Relaxed structures: C2/m Gd3BiO3(100) on Im-3 IrP3(110)

2 cells of Gd3BiO3(100) on 2 of IrP3(110), with [010] along [001]; the film is strained by +1.9% and −3.8% in the plane and −0.1% along its normal. The learned potential PET-MAD placed the film on the substrate, for up to three pairs of terminations. DFT then relaxed up to 6 Å on each side of the interface, with the rest of the substrate held and the rest of the film rigid, and the same atoms of each slab alone.

The interface (16 Bi, 48 Gd, 32 Ir, 48 O and 96 P atoms), relaxed in r2SCAN+rVV10:
240
Lattice="4.63 6.5479 0 -9.2601 6.5479 0 0 0 60.48" pbc="T T F"
Ir -5.734 6.607 7.713
Ir 1.211 6.607 7.713
P -2.92 3.401 8.326
P -6.832 8.446 8.252
P 0.113 8.446 8.252
P -5.235 9.949 8.326
P -6.838 4.897 8.645
P 0.107 4.897 8.645
P -1.164 2.177 9.522
P -4.564 6.794 9.529
P 2.382 6.794 9.529
P -3.479 8.725 9.522
Ir 1.155 1.664 10.239
P -8.208 5.834 10.182
P -1.263 5.834 10.182
Ir -1.16 8.212 10.239
P -5.569 3.976 10.318
P 1.376 3.976 10.318
Ir -3.417 4.891 10.28
Ir -5.732 11.438 10.28
P -6.005 7.76 11.136
P 0.941 7.76 11.136
P -2.391 3.036 11.188
P -4.706 9.584 11.188
P -6.896 4.879 11.877
P 0.049 4.879 11.877
P 0.033 1.418 12.306
P -3.629 6.042 12.307
P 3.316 6.042 12.307
P -2.282 7.966 12.306
Ir -1.157 3.274 13.117
Ir -5.788 6.548 13.117
Ir 1.157 6.548 13.117
Ir -3.473 9.822 13.117
P -2.346 5.139 13.905
P -7.942 7.047 13.905
P -0.997 7.047 13.905
P -4.661 11.686 13.905
P -2.346 1.659 14.337
P -4.661 8.207 14.337
P 0.031 3.523 15.126
P -5.627 5.344 15.126
P 1.318 5.344 15.126
P -2.284 10.071 15.126
P -3.633 2.569 15.914
P -5.948 9.117 15.914
P -0.997 0.705 15.99
Ir 1.157 1.637 15.952
Ir -3.473 4.911 15.952
Ir 3.473 4.911 15.952
P -3.312 7.253 15.99
Ir -1.157 8.185 15.952
P -1.318 4.478 16.778
P -6.976 6.298 16.778
P -0.031 6.298 16.778
P -3.633 11.025 16.778
P -2.284 1.615 17.567
P -4.599 8.163 17.567
P 0.997 2.775 17.999
P -4.599 4.683 17.999
P 2.346 4.683 17.999
P -1.318 9.323 17.999
Ir -1.157 3.274 18.787
Ir -5.788 6.548 18.787
Ir 1.157 6.548 18.787
Ir -3.473 9.822 18.787
P -3.312 3.773 19.576
P -6.976 8.412 19.576
P -0.031 8.412 19.576
P -5.627 10.321 19.576
P -6.976 4.933 20.008
P -0.031 4.933 20.008
P -0.997 2.07 20.796
P -4.599 6.797 20.796
P 2.346 6.797 20.796
P -3.312 8.618 20.796
Ir 1.157 1.637 21.623
Ir -3.473 4.911 21.623
Ir 3.473 4.911 21.623
P -8.264 5.843 21.585
P -1.318 5.843 21.585
Ir -1.157 8.185 21.623
P -5.627 3.979 21.66
P 1.318 3.979 21.66
P -2.346 3.025 22.449
P -5.949 7.751 22.449
P 0.997 7.751 22.449
P -4.661 9.572 22.449
P -6.914 4.889 23.237
P 0.031 4.889 23.237
P 0.031 1.409 23.669
P -3.633 6.049 23.669
P 3.312 6.049 23.669
P -2.284 7.957 23.669
Ir -5.792 6.543 24.446
Ir 1.155 6.549 24.446
Ir -1.156 3.267 24.45
Ir -3.476 9.816 24.463
P -2.339 5.143 25.263
P -7.944 7.043 25.286
P -0.994 7.05 25.286
P -4.66 11.688 25.279
P -4.69 8.218 25.677
P 2.261 8.222 25.687
P 0.065 3.464 26.416
P -5.618 5.308 26.401
P 1.355 5.306 26.382
P -2.288 10.017 26.474
Ir 1.146 1.654 27.345
P -3.656 2.614 27.279
Ir 3.437 4.95 27.317
Ir -3.5 4.958 27.311
P -5.979 9.158 27.262
P -1.041 0.756 27.381
P -3.347 7.318 27.352
Ir -1.155 8.201 27.354
P -1.275 4.497 27.985
P -6.802 6.164 28.128
P 0.179 6.178 28.099
P -3.634 10.999 28.125
P -2.346 1.753 28.912
P -4.719 8.193 28.857
P -5.096 4.974 29.224
P 1.888 4.931 29.272
P 0.824 2.917 29.371
P -1.46 9.497 29.373
Ir -1.363 3.508 29.938
Ir -3.675 9.837 30.047
O -2.429 4.057 31.534
O -0.112 7.238 31.535
Bi -3.002 11.87 31.918
Bi -5.261 8.603 31.99
Gd 0.696 1.864 32.051
Gd 3.076 5.078 32.099
Gd -4.283 5.337 32.084
Gd -1.85 8.565 32.129
Gd 1.52 8.514 32.166
Gd -0.704 5.355 32.373
O 3.395 7.28 32.542
O 1.138 4.028 32.646
O -2.546 6.549 32.834
O -0.147 9.833 32.852
O -4.719 5.666 34.271
O -2.375 8.937 34.31
O 1.002 1.629 34.408
O 3.305 4.939 34.505
Gd -6.449 6.877 34.748
Gd -4.12 10.179 34.751
Gd 1.329 3.859 34.92
Gd 3.604 7.17 34.891
Gd -2.914 6.842 35.035
Bi 0.435 6.933 35.048
Gd -0.57 10.113 35.038
Bi -1.873 3.656 35.05
O -5.003 8.314 35.724
O -2.655 11.609 35.736
O 1.33 3.853 37.195
O 3.645 7.127 37.195
Gd -0.638 5.199 37.849
Gd 1.677 8.473 37.849
Bi -4.035 5.191 37.862
Bi -1.719 8.464 37.862
Gd -4.902 8.266 37.963
Gd -2.587 11.54 37.963
Gd 0.529 1.987 38.21
Gd 2.844 5.261 38.21
O -6.894 7.215 38.309
O -4.579 10.489 38.309
O -1.21 3.17 38.657
O 1.105 6.444 38.657
O -1.072 5.559 40.053
O 1.243 8.833 40.053
O -4.65 8.061 40.39
O -2.335 11.335 40.39
Gd -2.814 6.74 40.492
Gd -0.499 10.014 40.492
Gd -6.64 7.013 40.74
Gd -4.325 10.287 40.74
Bi 1.746 3.531 40.839
Bi 4.061 6.805 40.839
Gd -1.646 3.53 40.858
Gd 0.669 6.804 40.858
O -3.617 4.875 41.512
O -1.302 8.149 41.512
O -6.609 7.011 42.981
O -4.293 10.285 42.981
Gd 0.684 1.809 43.635
Bi -0.398 5.074 43.648
Gd 2.999 5.083 43.635
Bi 1.917 8.348 43.648
Gd -3.581 4.875 43.749
Gd -1.266 8.149 43.749
Gd -5.094 8.419 43.996
Gd -2.779 11.693 43.996
O -3.257 7.099 44.095
O -0.942 10.373 44.095
O -6.833 9.602 44.443
O -4.518 12.876 44.443
O 0.25 2.169 45.839
O 2.565 5.443 45.839
O -3.328 4.671 46.176
O -1.013 7.945 46.176
Gd -1.492 3.35 46.278
Gd 0.823 6.624 46.278
Gd -3.003 6.897 46.526
Gd -0.688 10.171 46.526
Gd 1.99 3.414 46.644
Bi -6.192 6.689 46.625
Gd 4.306 6.688 46.644
Bi -3.877 9.963 46.625
O 0.02 4.759 47.298
O 2.335 8.033 47.298
O -2.971 6.874 48.765
O -0.656 10.148 48.765
Gd -4.985 8.3 49.349
Gd -2.67 11.573 49.349
Bi 0.902 1.683 49.403
Bi 3.217 4.957 49.403
Gd 0.09 4.707 49.508
Gd 2.405 7.981 49.508
Gd -3.812 5.014 49.766
Gd -1.496 8.288 49.766
O -1.951 3.696 49.977
O 0.364 6.97 49.977
O -5.545 6.239 50.121
O -3.23 9.513 50.121
O -5.395 8.59 51.56
O -3.08 11.864 51.56
O 0.281 4.571 51.902
O 2.596 7.844 51.902
Gd 2.14 3.26 52.115
Gd 4.455 6.534 52.115
Gd -1.74 3.545 52.184
Gd -6.031 6.584 52.231
Gd 0.576 6.819 52.184
Gd -3.716 9.858 52.231
Bi -2.617 6.605 52.629
Bi -0.302 9.879 52.629
O -7.796 7.828 52.899
O -5.481 11.102 52.899

The strained slab of C2/m Gd3BiO3(100) alone (16 Bi, 48 Gd and 48 O atoms), relaxed in r2SCAN+rVV10:
112
Lattice="4.63 6.5479 0 -9.2601 6.5479 0 0 0 34.56" pbc="T T F"
O -2.46 4.04 6.483
O -0.145 7.314 6.483
Bi -5.272 8.484 6.956
Bi -2.957 11.758 6.956
Gd -4.255 5.309 7.194
Gd -1.94 8.583 7.194
Gd 0.853 1.698 7.267
Gd 3.168 4.972 7.267
Gd -0.781 5.307 7.276
Gd 1.535 8.581 7.276
O 1.098 3.979 7.54
O 3.413 7.253 7.54
O -2.507 6.528 7.902
O -0.192 9.802 7.902
O -4.661 5.596 9.348
O -2.346 8.87 9.348
O 0.995 1.598 9.495
O 3.31 4.871 9.495
Gd -6.404 6.83 9.763
Gd -4.088 10.104 9.763
Gd 1.274 3.856 9.952
Gd 3.59 7.129 9.952
Bi -1.867 3.615 10.063
Gd -2.89 6.799 10.118
Bi 0.448 6.889 10.063
Gd -0.574 10.073 10.118
O -4.92 8.236 10.764
O -2.606 11.511 10.765
O 1.35 3.8 12.231
O 3.665 7.074 12.231
Bi -4.014 5.138 12.898
Gd -0.618 5.147 12.885
Bi -1.699 8.412 12.898
Gd 1.697 8.421 12.885
Gd -4.882 8.213 12.999
Gd -2.567 11.487 12.999
Gd 0.55 1.934 13.246
Gd 2.865 5.208 13.246
O -6.873 7.162 13.345
O -4.558 10.437 13.345
O -1.189 3.117 13.693
O 1.126 6.391 13.693
O -1.051 5.507 15.089
O 1.264 8.781 15.089
O -4.63 8.008 15.426
O -2.315 11.282 15.426
Gd -2.793 6.687 15.528
Gd -0.478 9.961 15.528
Gd -6.62 6.96 15.776
Gd -4.304 10.234 15.776
Gd -1.626 3.477 15.894
Bi 1.766 3.478 15.875
Gd 0.689 6.751 15.894
Bi 4.082 6.752 15.875
O -3.596 4.823 16.548
O -1.281 8.097 16.548
O -6.588 6.958 18.017
O -4.273 10.232 18.017
Gd 0.704 1.757 18.671
Bi -0.377 5.022 18.684
Gd 3.019 5.03 18.671
Bi 1.938 8.296 18.684
Gd -3.56 4.823 18.785
Gd -1.245 8.097 18.785
Gd -5.074 8.366 19.032
Gd -2.759 11.64 19.032
O -3.236 7.046 19.131
O -0.921 10.32 19.131
O -6.812 9.549 19.479
O -4.498 12.823 19.479
O 0.271 2.117 20.875
O 2.586 5.39 20.875
O -3.308 4.618 21.212
O -0.993 7.892 21.212
Gd -1.472 3.297 21.314
Gd 0.843 6.571 21.314
Gd -2.983 6.844 21.562
Gd -0.668 10.118 21.562
Gd 2.011 3.361 21.68
Bi -6.172 6.636 21.661
Gd 4.326 6.635 21.68
Bi -3.857 9.91 21.661
O 0.04 4.707 22.334
O 2.355 7.981 22.334
O -2.951 6.821 23.801
O -0.636 10.095 23.801
Bi 0.922 1.63 24.439
Bi 3.237 4.904 24.439
Gd -4.965 8.247 24.385
Gd -2.65 11.521 24.385
Gd 0.111 4.654 24.544
Gd 2.426 7.928 24.544
Gd -3.791 4.961 24.802
Gd -1.476 8.235 24.802
O -1.931 3.644 25.013
O 0.384 6.918 25.013
O -5.524 6.186 25.157
O -3.209 9.46 25.157
O -5.375 8.537 26.596
O -3.06 11.811 26.596
O 0.301 4.518 26.938
O 2.616 7.792 26.938
Gd 2.16 3.207 27.151
Gd -1.719 3.492 27.22
Gd 4.475 6.481 27.151
Gd 0.596 6.766 27.22
Gd -6.011 6.532 27.267
Gd -3.696 9.806 27.267
Bi -2.597 6.552 27.665
Bi -0.282 9.826 27.665
O -7.776 7.776 27.935
O -5.461 11.05 27.935
